Relaxed structures from a DFT study of an N dangling bond (backed by three Ga) near the interface of Si3N4 on the polar faces of GaN

They can include metastable forms and reference structures, such as a clean host or a free molecule. Learned potentials proposed many of the starting structures, and made any amorphous part.

A periodic cell (Ga75H20N146Si50, net moment 1 μB), relaxed in HSE06:
291
Lattice="11.4786 0 0 -0.4415 11.4701 0 -0.2932 -0.2245 23.9293" pbc="T T T"
H 7.21 10.296 0.02
N 10.163 1.234 0.439
N 0.033 6.626 0.534
N 9.185 4.405 0.682
N 6.995 1.966 0.817
N 3.842 2.717 0.835
N 0.764 3.564 0.831
N 6.131 4.98 0.76
N 2.174 8.856 0.835
N 4.305 11.089 0.775
N 1.694 0.437 0.856
N 3.056 5.777 0.884
N 8.301 7.353 0.922
N 5.27 8.077 0.9
N 10.543 9.638 0.98
N 7.407 10.401 1.003
Ga 8.739 2.502 1.251
Ga 10.13 7.813 1.335
Ga 9.212 10.985 1.293
Ga 0.405 1.679 1.359
Ga 5.692 3.175 1.408
Ga 10.954 4.87 1.413
Ga 4.755 6.261 1.417
Ga 1.781 7.031 1.367
Ga 0.872 10.19 1.401
Ga 6.527 0.273 1.452
Ga 3.383 0.907 1.454
Ga 2.583 4.083 1.465
Ga 7.844 5.558 1.455
Ga 3.924 9.337 1.494
Ga 7.004 8.613 1.564
N 0.356 1.741 3.336
N 8.799 2.506 3.269
N 10.969 4.83 3.335
N 10.105 7.836 3.313
N 9.213 10.942 3.295
N 6.532 0.196 3.404
N 3.479 0.949 3.405
N 5.655 3.262 3.369
N 2.571 4 3.408
N 7.875 5.548 3.376
N 4.817 6.316 3.387
N 1.692 7.09 3.353
N 3.913 9.364 3.413
N 0.825 10.126 3.378
N 7.005 8.611 3.466
Ga 1.686 0.456 3.99
Ga 10.092 1.237 3.99
Ga 7.014 1.996 3.956
Ga 3.904 2.735 4.029
Ga 0.803 3.509 3.997
Ga 9.213 4.268 3.98
Ga 6.104 5.029 4.021
Ga 3.025 5.805 3.979
Ga -0.05 6.598 4.017
Ga 8.351 7.331 4.019
Ga 2.128 8.858 4.027
Ga 10.529 9.645 3.963
Ga 7.455 10.427 4.009
Ga 5.231 8.082 4.059
Ga 4.344 11.157 4.058
N 7.008 1.986 5.929
N 9.216 4.274 5.932
N 3.023 5.804 5.946
N 10.528 9.646 5.929
N 1.689 0.458 5.962
N 10.094 1.222 5.955
N 3.904 2.742 5.979
N 0.809 3.51 5.953
N 6.117 5.032 5.962
N -0.065 6.581 5.963
N 8.343 7.342 5.959
N 5.228 8.094 5.993
N 2.133 8.872 5.974
N 7.454 10.412 5.96
N 4.344 11.158 6.001
Ga 6.561 0.208 6.599
Ga 3.448 0.964 6.623
Ga 0.38 1.731 6.622
Ga 8.764 2.491 6.584
Ga 5.675 3.242 6.592
Ga 2.578 4.023 6.598
Ga 10.98 4.787 6.591
Ga 7.885 5.551 6.565
Ga 4.785 6.298 6.6
Ga 1.714 7.082 6.595
Ga 10.104 7.877 6.599
Ga 7.005 8.623 6.578
Ga 3.897 9.37 6.615
Ga 0.808 10.149 6.615
Ga 9.217 10.909 6.608
N 8.76 2.496 8.537
N 5.668 3.235 8.543
N 10.993 4.789 8.543
N 7.881 5.563 8.502
N 4.789 6.286 8.547
N 1.718 7.086 8.536
N 10.11 7.902 8.549
N 6.998 8.626 8.522
N 6.549 0.193 8.561
N 3.448 0.964 8.577
N 0.389 1.727 8.595
N 2.579 4.018 8.557
N 3.894 9.355 8.553
N 0.817 10.146 8.588
N 9.215 10.907 8.57
Ga 9.206 4.299 9.129
Ga -0.053 6.599 9.139
Ga 8.336 7.352 9.121
Ga 5.236 8.079 9.142
Ga 10.087 1.226 9.192
Ga 6.994 1.978 9.188
Ga 3.898 2.749 9.215
Ga 0.835 3.513 9.239
Ga 6.129 5.015 9.158
Ga 3.015 5.798 9.2
Ga 2.134 8.857 9.22
Ga 7.444 10.396 9.189
Ga 4.321 11.139 9.178
Ga 1.707 0.44 9.278
Ga 10.547 9.677 9.282
N 8.345 7.374 11.037
N 10.064 1.241 11.133
N 9.201 4.337 11.053
N 6.143 4.98 11.109
N 3.007 5.801 11.146
N -0.059 6.632 11.059
N 5.248 8.042 11.079
N 4.282 11.088 11.114
N 6.994 1.96 11.156
N 3.897 2.755 11.171
N 0.831 3.527 11.235
N 2.146 8.83 11.178
N 7.43 10.392 11.16
N 1.718 0.424 11.258
N 10.555 9.739 11.316
Ga 6.478 0.155 11.718
Ga 8.775 2.562 11.698
Ga 10.962 4.865 11.652
Ga 7.874 5.619 11.716
Ga 4.8 6.246 11.708
Ga 10.091 7.893 11.733
Ga 7 8.582 11.706
Ga 3.932 9.276 11.748
Ga 0.355 1.71 11.843
Ga 5.667 3.214 11.774
Ga 1.675 7.05 11.817
Ga 3.49 0.959 11.859
Ga 2.607 4.051 11.923
Ga 9.129 10.999 11.862
Ga 0.93 10.102 12.005
H 3.736 1.108 13.443
H 0.215 1.518 13.387
N 8.949 2.946 13.549
N 6.111 0.01 13.553
N 10.799 5.193 13.586
N 8.087 5.767 13.631
N 5.018 6.088 13.604
N 9.994 7.809 13.63
N 6.983 8.269 13.595
N 1.397 7.127 13.74
N 4.058 8.669 13.742
N 2.951 4.273 13.801
N 9.028 -0.004 13.939
N 5.578 3.123 13.873
H -0.013 4.53 14.008
N 1.567 9.81 13.959
H 6.547 3.378 14.091
Si 9.158 4.567 14.078
H 4.265 9.602 14.126
Si 8.4 7.407 14.151
Si 5.495 7.598 14.194
Si -0.221 6.83 14.264
Si 4.553 4.638 14.361
H 0.458 2.652 14.464
Si 2.382 8.333 14.481
H 9.325 10.972 14.487
Si 5.613 1.334 14.588
Si 6.964 11.178 14.624
Si 8.845 1.713 14.714
N 0.559 3.395 15.158
N 7.266 1.372 15.289
Si 2.18 3.908 15.273
Si 0.901 10.593 15.255
N 1.528 0.799 15.51
N 9.211 4.319 15.744
N 10.678 10.644 15.678
N 3.37 2.738 15.848
N 4.664 0.464 15.904
N 10.109 1.833 15.907
N 5.694 7.643 15.905
N 8.467 7.849 15.857
N 6.592 10.17 15.927
N -0.391 6.78 16.013
N 4.702 4.827 16.091
Si 10.62 3.457 16.172
N 2.807 8.037 16.17
Si -0.092 0.8 16.282
Si 3.027 1.176 16.28
H 9.048 5.105 16.357
N 1.95 5.251 16.405
Si 7.038 8.583 16.438
Si 9.806 7.577 16.898
Si 4.378 7.925 16.9
N 1.291 10.022 16.894
Si 5.276 10.863 16.918
Si 4.534 3.336 16.985
H 6.414 2.046 17.066
Si 3.445 5.39 17.206
Si 0.492 5.747 17.155
Si -0.36 10.193 17.297
N 4.247 9.574 17.52
N 11.07 4.21 17.613
Si 2.514 9.159 17.596
N 5.688 2.349 17.719
H 6.813 6.047 17.844
N 2.593 1.353 17.925
N 10.304 8.909 17.934
N -0.139 0.31 18.002
N 9.403 6.428 18.091
N 4.065 6.695 18.101
N 6.846 0.116 18.174
N 3.501 4 18.205
N 7.084 8.765 18.152
H 2.045 0.613 18.335
N 0.603 6.745 18.587
H 8.742 2.14 18.686
Si 7.932 5.989 18.799
Si 2.679 2.724 18.94
Si 7.369 10.357 18.878
N 9.656 2.205 19.12
Si 10.066 3.887 19.05
Si 5.902 1.274 19.152
N 8.359 4.423 19.34
N 2.115 8.842 19.33
Si 10.371 0.68 19.419
Si 10.569 6.512 19.377
N 8.98 10.669 19.495
Si 10.11 9.294 19.634
Si 6.506 8.12 19.718
Si 4.279 6.274 19.822
Si 1.604 7.263 19.935
N 4.983 -0.073 19.953
N 1.309 3.027 19.968
N 3.826 2.284 20.116
N 10.935 4.975 20.075
N 5.429 4.9 20.177
N 7.5 6.854 20.248
N 2.566 5.859 20.268
N 9.894 7.773 20.319
N 4.899 7.922 20.269
N 6.645 9.749 20.317
N 6.403 2.477 20.363
Si 7.114 4.043 20.437
N 2.145 0.317 20.502
Si 1.131 4.655 20.61
N -0.02 9.887 20.572
Si 1.722 10.061 20.569
Si 3.778 0.725 20.799
Si 4.901 3.359 20.755
Si 4.787 9.736 20.799
N 10.996 0.932 21.136
Si 1.136 1.597 21.051
H -0.383 10.68 21.112
N 0.696 7.36 21.545
Si 8.693 7.368 21.472
H 0.153 8.221 21.503
N 3.143 9.885 21.665
Si 7.265 10.085 21.918
N 8.375 0.272 22.15
N 7.365 4.299 22.174
N 0.776 4.826 22.319
N 8.179 8.723 22.332
N 4.519 3.628 22.412
N 9.547 6.02 22.359
N 5.532 10.146 22.399
H 7.57 0.819 22.47
N 4.076 0.935 22.474
Si 9.812 1.251 22.5
N 1.678 2.299 22.536
N 10.124 3.028 22.523
H 5.488 6.113 22.561
Si -0.166 6.231 22.637
Si 8.972 4.391 22.835
Si 5.787 4.717 22.937
Si 3.429 2.402 23.043
Si 0.381 3.349 23.038
Si 4.054 10.825 22.954
H 1.934 8.635 23.744
H 7.952 7.296 23.843
H 5.019 7.905 23.812

A periodic cell (Ga75H20N146Si50, charge -1), relaxed in HSE06:
291
Lattice="11.4786 0 0 -0.4415 11.4701 0 -0.2932 -0.2245 23.9293" pbc="T T T"
H 7.278 10.27 0.028
N 10.167 1.235 0.443
N 0.039 6.621 0.536
N 9.189 4.402 0.684
N 7.003 1.966 0.821
N 3.848 2.717 0.842
N 0.766 3.569 0.837
N 6.141 4.982 0.766
N 2.185 8.86 0.845
N 10.579 9.639 0.814
N 4.315 11.091 0.78
N 1.707 0.438 0.88
N 3.064 5.779 0.894
N 8.32 7.36 0.934
N 5.28 8.081 0.912
N 7.437 10.4 1.013
Ga 8.756 2.486 1.253
Ga 10.16 7.92 1.31
Ga 9.303 10.901 1.265
Ga 6.555 0.262 1.446
Ga 0.411 1.672 1.358
Ga 5.701 3.173 1.412
Ga 10.957 4.89 1.412
Ga 4.762 6.266 1.421
Ga 1.782 7.04 1.363
Ga 0.796 10.173 1.362
Ga 3.386 0.899 1.467
Ga 2.585 4.085 1.468
Ga 7.863 5.573 1.456
Ga 3.923 9.34 1.499
Ga 7.022 8.616 1.571
N 0.36 1.744 3.344
N 8.805 2.508 3.276
N 10.976 4.831 3.338
N 10.11 7.83 3.329
N 9.216 10.946 3.312
N 6.541 0.195 3.405
N 3.491 0.953 3.419
N 5.662 3.263 3.375
N 2.576 4.001 3.414
N 7.881 5.549 3.382
N 4.824 6.317 3.395
N 1.699 7.091 3.358
N 3.924 9.364 3.422
N 0.844 10.132 3.391
N 7.012 8.612 3.478
Ga 10.54 9.647 3.928
Ga 1.691 0.449 3.979
Ga 10.096 1.228 3.986
Ga 7.022 1.994 3.951
Ga 3.91 2.737 4.03
Ga 0.805 3.508 3.994
Ga 9.22 4.269 3.977
Ga 6.113 5.031 4.02
Ga 3.028 5.809 3.976
Ga -0.051 6.606 4.013
Ga 8.369 7.335 4.016
Ga 2.129 8.867 4.021
Ga 7.474 10.431 4.005
Ga 5.241 8.085 4.059
Ga 4.355 11.157 4.058
N 7.013 1.987 5.933
N 9.221 4.276 5.936
N 10.535 9.647 5.929
N 1.696 0.463 5.968
N 10.099 1.226 5.963
N 3.909 2.744 5.985
N 0.815 3.512 5.957
N 6.122 5.032 5.967
N 3.029 5.804 5.95
N -0.058 6.58 5.97
N 8.347 7.342 5.967
N 5.233 8.094 5.999
N 2.141 8.871 5.98
N 7.457 10.413 5.968
N 4.35 11.159 6.007
Ga 6.567 0.208 6.597
Ga 3.451 0.965 6.618
Ga 0.385 1.732 6.618
Ga 8.77 2.492 6.581
Ga 5.681 3.243 6.589
Ga 2.582 4.024 6.595
Ga 10.985 4.79 6.588
Ga 7.891 5.553 6.563
Ga 4.789 6.299 6.596
Ga 1.718 7.084 6.591
Ga 10.111 7.882 6.589
Ga 7.011 8.624 6.575
Ga 3.901 9.37 6.612
Ga 0.811 10.15 6.602
Ga 9.226 10.908 6.597
N 8.762 2.497 8.54
N 5.671 3.237 8.546
N 10.995 4.79 8.546
N 7.884 5.564 8.506
N 4.792 6.287 8.55
N 1.721 7.086 8.539
N 7 8.626 8.526
N 6.553 0.195 8.565
N 3.452 0.966 8.58
N 0.393 1.729 8.598
N 2.582 4.019 8.56
N 10.113 7.903 8.55
N 3.898 9.356 8.557
N 0.82 10.147 8.588
N 9.219 10.908 8.571
Ga 9.209 4.299 9.126
Ga -0.051 6.601 9.134
Ga 8.34 7.354 9.117
Ga 5.239 8.081 9.139
Ga 10.09 1.226 9.187
Ga 6.997 1.979 9.186
Ga 3.901 2.75 9.212
Ga 0.837 3.514 9.236
Ga 6.132 5.017 9.155
Ga 3.017 5.8 9.198
Ga 2.136 8.86 9.215
Ga 7.448 10.397 9.184
Ga 4.324 11.141 9.175
Ga 1.71 0.44 9.273
Ga 10.55 9.678 9.274
N 8.346 7.375 11.036
N 10.065 1.242 11.133
N 9.201 4.338 11.054
N 6.144 4.982 11.11
N 3.007 5.802 11.147
N -0.059 6.633 11.059
N 5.248 8.043 11.079
N 4.283 11.089 11.115
N 6.995 1.961 11.158
N 3.898 2.757 11.172
N 0.832 3.528 11.237
N 2.146 8.832 11.178
N 7.431 10.392 11.16
N 1.72 0.425 11.259
N 10.556 9.74 11.317
Ga 10.963 4.866 11.65
Ga 6.479 0.156 11.717
Ga 8.776 2.562 11.696
Ga 7.875 5.621 11.713
Ga 4.8 6.248 11.706
Ga 10.092 7.895 11.731
Ga 7 8.583 11.703
Ga 3.932 9.278 11.744
Ga 0.356 1.711 11.841
Ga 5.668 3.215 11.773
Ga 1.675 7.052 11.815
Ga 3.491 0.96 11.856
Ga 2.606 4.052 11.921
Ga 9.131 10.999 11.856
Ga 0.93 10.104 12.003
H 3.741 1.112 13.442
H 0.216 1.518 13.386
N 8.947 2.947 13.549
N 6.108 0.01 13.552
N 10.797 5.194 13.585
N 8.085 5.768 13.631
N 5.015 6.089 13.604
N 9.991 7.81 13.629
N 6.98 8.268 13.593
N 1.394 7.129 13.739
N 4.054 8.67 13.742
N 2.946 4.275 13.801
N 9.025 -0.002 13.941
N 5.573 3.126 13.874
H -0.016 4.531 14.008
N 1.563 9.811 13.962
H 6.542 3.38 14.094
Si 9.157 4.567 14.077
H 4.262 9.603 14.126
Si 8.397 7.408 14.15
Si 5.492 7.599 14.194
Si -0.223 6.831 14.265
Si 4.548 4.639 14.361
H 0.456 2.649 14.465
Si 2.379 8.334 14.482
H 9.322 10.973 14.489
Si 5.606 1.334 14.586
Si 6.96 11.18 14.625
Si 8.841 1.714 14.714
N 0.555 3.395 15.155
N 7.261 1.374 15.287
Si 2.174 3.91 15.273
Si 0.895 10.592 15.258
N 1.521 0.798 15.512
N 9.208 4.319 15.742
N 10.673 10.642 15.681
N 3.363 2.738 15.845
N 4.657 0.464 15.902
N 10.106 1.833 15.906
N 5.69 7.644 15.904
N 8.463 7.85 15.856
N 6.586 10.171 15.926
N -0.396 6.78 16.012
N 4.693 4.828 16.091
Si 10.617 3.455 16.172
N 2.802 8.036 16.169
Si -0.099 0.798 16.289
Si 3.02 1.177 16.281
H 9.049 5.105 16.357
N 1.941 5.253 16.404
Si 7.033 8.584 16.44
Si 9.8 7.576 16.899
Si 4.374 7.924 16.9
N 1.286 10.019 16.895
Si 5.27 10.864 16.919
Si 4.524 3.337 16.985
H 6.407 2.049 17.068
Si 3.436 5.391 17.207
Si 0.484 5.747 17.159
Si -0.365 10.192 17.303
N 4.241 9.574 17.517
N 11.066 4.208 17.611
Si 2.508 9.157 17.6
N 5.677 2.351 17.717
H 6.818 6.03 17.813
N 2.586 1.356 17.925
N 10.296 8.907 17.934
N -0.145 0.308 18.005
N 9.4 6.423 18.088
N 4.059 6.696 18.1
N 6.836 0.12 18.171
N 3.489 3.999 18.202
N 7.077 8.766 18.151
H 2.048 0.613 18.342
N 0.594 6.747 18.587
H 8.729 2.137 18.712
Si 7.925 5.978 18.783
Si 2.671 2.725 18.945
Si 7.358 10.36 18.878
N 9.656 2.201 19.116
Si 10.06 3.883 19.051
Si 5.889 1.276 19.154
N 8.352 4.415 19.331
N 2.108 8.842 19.328
Si 10.367 0.676 19.431
Si 10.559 6.512 19.384
N 8.97 10.669 19.492
Si 10.096 9.29 19.636
Si 6.5 8.12 19.725
Si 4.272 6.274 19.825
N 4.969 -0.07 19.946
Si 1.594 7.264 19.94
N 1.301 3.027 19.97
N 3.823 2.284 20.115
N 10.928 4.973 20.071
N 5.42 4.896 20.172
N 7.488 6.837 20.228
N 2.559 5.86 20.265
N 9.873 7.772 20.32
N 4.89 7.921 20.268
N 6.626 9.756 20.308
N 6.398 2.477 20.36
Si 7.109 4.045 20.439
N 2.135 0.32 20.5
Si 1.119 4.654 20.617
N -0.029 9.887 20.559
Si 1.711 10.063 20.569
Si 3.768 0.724 20.803
Si 4.896 3.358 20.762
Si 4.774 9.74 20.799
N 10.99 0.927 21.14
Si 1.126 1.596 21.059
H -0.397 10.659 21.126
N 0.685 7.357 21.538
Si 8.67 7.352 21.474
H 0.145 8.221 21.511
N 3.131 9.891 21.66
Si 7.242 10.072 21.919
N 8.372 0.257 22.156
N 7.364 4.297 22.173
N 0.768 4.827 22.319
N 8.096 8.68 22.308
N 4.519 3.625 22.416
N 9.543 6.013 22.354
N 5.514 10.149 22.392
H 7.573 0.799 22.501
N 4.069 0.935 22.475
Si 9.81 1.237 22.525
N 1.676 2.302 22.538
N 10.123 3.024 22.52
H 5.486 6.106 22.561
Si -0.172 6.236 22.655
Si 8.974 4.386 22.841
Si 5.789 4.714 22.948
Si 0.376 3.35 23.047
Si 4.046 10.826 22.962
Si 3.425 2.4 23.054
H 5.032 7.912 23.825
H 1.936 8.638 23.755
H 7.964 7.311 23.856

A periodic cell (Ga75H20N146Si50, charge +1), relaxed in HSE06:
291
Lattice="11.4786 0 0 -0.4415 11.4701 0 -0.2932 -0.2245 23.9293" pbc="T T T"
H 7.228 10.281 0.018
N 10.17 1.231 0.439
N 0.034 6.623 0.534
N 9.185 4.403 0.683
N 6.997 1.965 0.806
N 3.845 2.718 0.837
N 0.762 3.569 0.836
N 6.132 4.982 0.759
N 2.175 8.86 0.824
N 4.308 11.091 0.775
N 3.055 5.779 0.906
N 8.303 7.352 0.925
N 5.268 8.08 0.896
N 10.543 9.628 0.869
N 1.698 0.448 0.952
N 7.419 10.398 1.001
Ga 8.741 2.496 1.255
Ga 10.134 7.864 1.32
Ga 9.253 10.935 1.278
Ga 0.374 1.708 1.378
Ga 5.703 3.177 1.412
Ga 10.948 4.885 1.416
Ga 4.766 6.266 1.419
Ga 1.769 7.04 1.368
Ga 0.807 10.148 1.352
Ga 6.546 0.269 1.451
Ga 3.425 0.914 1.474
Ga 2.579 4.074 1.471
Ga 7.85 5.562 1.459
Ga 3.922 9.338 1.492
Ga 7.006 8.613 1.565
N 0.353 1.747 3.343
N 8.798 2.508 3.268
N 10.968 4.833 3.335
N 1.688 7.095 3.347
N 10.101 7.835 3.316
N 9.207 10.945 3.299
N 6.532 0.198 3.4
N 3.48 0.953 3.412
N 5.655 3.262 3.368
N 2.57 4.005 3.409
N 7.873 5.548 3.378
N 4.814 6.317 3.384
N 3.912 9.367 3.409
N 0.816 10.143 3.36
N 7.002 8.612 3.466
Ga 10.512 9.644 3.946
Ga 1.684 0.466 3.993
Ga 10.082 1.233 3.992
Ga 7.014 1.997 3.96
Ga 3.907 2.744 4.035
Ga 0.8 3.519 4.004
Ga 9.21 4.269 3.983
Ga 6.104 5.031 4.023
Ga 3.023 5.812 3.983
Ga -0.058 6.603 4.017
Ga 8.35 7.332 4.019
Ga 2.13 8.862 4.014
Ga 7.454 10.428 4.009
Ga 5.231 8.084 4.06
Ga 4.351 11.156 4.062
N 7.007 1.988 5.93
N 9.215 4.275 5.933
N 3.021 5.807 5.945
N 10.53 9.648 5.92
N 1.689 0.459 5.96
N 10.094 1.224 5.955
N 3.902 2.744 5.98
N 0.81 3.512 5.955
N 6.114 5.033 5.962
N -0.065 6.581 5.962
N 8.341 7.343 5.96
N 5.224 8.096 5.991
N 2.128 8.879 5.961
N 7.452 10.413 5.96
N 4.343 11.16 6
Ga 6.562 0.209 6.601
Ga 3.448 0.966 6.625
Ga 0.378 1.733 6.624
Ga 8.763 2.494 6.585
Ga 5.676 3.244 6.594
Ga 2.577 4.026 6.602
Ga 10.977 4.79 6.593
Ga 7.884 5.553 6.566
Ga 4.783 6.3 6.601
Ga 1.71 7.086 6.591
Ga 10.102 7.879 6.595
Ga 7.003 8.624 6.578
Ga 3.894 9.372 6.612
Ga 0.804 10.151 6.616
Ga 9.217 10.909 6.604
N 8.759 2.496 8.538
N 5.667 3.236 8.545
N 10.992 4.79 8.544
N 7.88 5.564 8.503
N 4.788 6.287 8.548
N 1.717 7.088 8.534
N 10.109 7.904 8.546
N 6.996 8.626 8.521
N 6.548 0.194 8.561
N 3.446 0.966 8.578
N 0.39 1.728 8.595
N 2.578 4.019 8.559
N 3.891 9.356 8.551
N 0.816 10.148 8.587
N 9.216 10.908 8.567
Ga 9.205 4.299 9.129
Ga -0.055 6.601 9.136
Ga 8.335 7.353 9.12
Ga 5.234 8.081 9.141
Ga 10.086 1.226 9.192
Ga 6.994 1.978 9.187
Ga 3.898 2.75 9.215
Ga 0.833 3.514 9.239
Ga 6.129 5.017 9.157
Ga 3.014 5.801 9.199
Ga 2.133 8.859 9.219
Ga 7.444 10.395 9.186
Ga 4.321 11.139 9.176
Ga 1.706 0.441 9.279
Ga 10.545 9.677 9.28
N 8.345 7.374 11.036
N 10.065 1.241 11.133
N 9.2 4.336 11.054
N 6.143 4.981 11.11
N 3.006 5.801 11.149
N -0.06 6.633 11.058
N 5.247 8.042 11.079
N 4.281 11.088 11.113
N 6.995 1.958 11.156
N 3.897 2.754 11.173
N 0.831 3.527 11.237
N 2.145 8.83 11.178
N 7.431 10.39 11.157
N 1.718 0.424 11.261
N 10.554 9.738 11.315
Ga 6.479 0.153 11.714
Ga 8.775 2.561 11.697
Ga 10.961 4.865 11.65
Ga 7.874 5.619 11.713
Ga 4.801 6.247 11.705
Ga 10.09 7.894 11.731
Ga 7 8.583 11.704
Ga 3.932 9.276 11.745
Ga 0.354 1.71 11.844
Ga 5.67 3.213 11.769
Ga 1.673 7.051 11.814
Ga 3.492 0.957 11.858
Ga 2.607 4.048 11.914
Ga 9.13 10.998 11.858
Ga 0.927 10.102 12
H 3.755 1.11 13.444
H 0.215 1.524 13.391
N 6.114 0.001 13.55
N 8.945 2.945 13.551
N 10.796 5.193 13.586
N 8.083 5.767 13.632
N 5.015 6.086 13.606
N 9.993 7.807 13.63
N 6.981 8.269 13.596
N 1.401 7.117 13.742
N 4.056 8.666 13.743
N 2.96 4.268 13.81
N 9.03 -0.006 13.939
N 5.581 3.121 13.878
H -0.018 4.529 14.006
N 1.562 9.801 13.96
H 6.553 3.371 14.09
Si 9.155 4.565 14.078
H 4.264 9.6 14.124
Si 8.399 7.407 14.151
Si 5.495 7.6 14.195
Si -0.224 6.827 14.264
Si 4.571 4.633 14.368
H 0.459 2.658 14.464
Si 2.384 8.329 14.481
H 9.328 10.969 14.485
Si 5.618 1.327 14.578
Si 6.967 11.172 14.621
Si 8.844 1.71 14.713
N 0.556 3.4 15.161
N 7.265 1.366 15.289
Si 2.17 3.919 15.285
Si 0.898 10.588 15.254
N 1.528 0.796 15.508
N 9.209 4.322 15.746
N 10.677 10.643 15.679
N 4.662 0.469 15.9
N 10.107 1.834 15.909
N 3.357 2.749 15.857
N 5.695 7.64 15.906
N 8.467 7.846 15.859
N 6.591 10.168 15.928
N -0.391 6.78 16.016
N 4.71 4.826 16.097
Si 10.615 3.457 16.175
N 2.808 8.034 16.173
Si -0.095 0.799 16.28
Si 3.027 1.173 16.273
H 9.045 5.11 16.356
N 1.951 5.257 16.411
Si 7.038 8.581 16.437
Si 9.805 7.576 16.899
Si 4.38 7.925 16.901
N 1.29 10.021 16.894
Si 5.276 10.864 16.913
Si 4.541 3.338 16.989
H 6.416 2.043 17.066
Si 3.448 5.393 17.209
Si 0.49 5.75 17.157
Si -0.361 10.193 17.298
N 4.247 9.576 17.518
N 11.071 4.211 17.617
Si 2.514 9.159 17.596
N 5.687 2.343 17.719
H 6.814 6.047 17.848
N 2.593 1.351 17.921
N 10.303 8.908 17.937
N -0.139 0.309 18.004
N 9.406 6.431 18.1
N 4.069 6.696 18.105
N 6.843 0.113 18.175
N 3.5 3.997 18.204
N 7.087 8.764 18.153
H 2.019 0.619 18.312
N 0.606 6.746 18.59
H 8.752 2.139 18.672
Si 7.935 5.985 18.8
Si 2.68 2.718 18.941
Si 7.372 10.357 18.874
N 9.659 2.205 19.123
Si 10.069 3.886 19.054
Si 5.901 1.271 19.155
N 8.364 4.423 19.345
N 2.12 8.841 19.331
Si 10.372 0.68 19.421
Si 10.575 6.512 19.383
N 8.98 10.67 19.5
Si 10.112 9.297 19.632
Si 6.51 8.122 19.717
Si 4.282 6.273 19.823
Si 1.609 7.263 19.935
N 4.986 -0.079 19.959
N 1.319 3.024 19.982
N 3.836 2.278 20.108
N 10.943 4.974 20.08
N 5.432 4.898 20.176
N 2.57 5.857 20.27
N 7.504 6.855 20.253
N 9.897 7.777 20.327
N 4.904 7.921 20.27
N 6.648 9.751 20.317
N 6.405 2.475 20.363
Si 7.118 4.039 20.44
N 2.146 0.315 20.502
Si 1.139 4.655 20.615
N -0.018 9.886 20.571
Si 1.724 10.058 20.567
Si 3.778 0.723 20.798
Si 4.902 3.359 20.754
Si 4.784 9.73 20.799
N 10.995 0.928 21.14
Si 1.133 1.589 21.055
H -0.384 10.671 21.12
N 0.696 7.355 21.542
Si 8.698 7.352 21.469
H 0.162 8.223 21.513
N 3.143 9.882 21.668
Si 7.254 10.115 21.914
N 8.372 0.282 22.158
N 7.366 4.298 22.175
N 0.784 4.822 22.324
N 8.148 8.719 22.313
N 4.515 3.628 22.41
N 9.549 6.019 22.358
N 5.532 10.151 22.396
H 7.577 0.823 22.516
N 4.071 0.932 22.475
Si 9.817 1.251 22.508
N 10.125 3.029 22.522
N 1.668 2.276 22.556
H 5.487 6.112 22.558
Si -0.161 6.231 22.646
Si 8.971 4.389 22.841
Si 5.788 4.716 22.938
Si 3.433 2.401 23.047
Si 0.374 3.347 23.043
Si 4.054 10.825 22.955
H 1.94 8.625 23.734
H 7.947 7.278 23.847
H 5.019 7.906 23.808
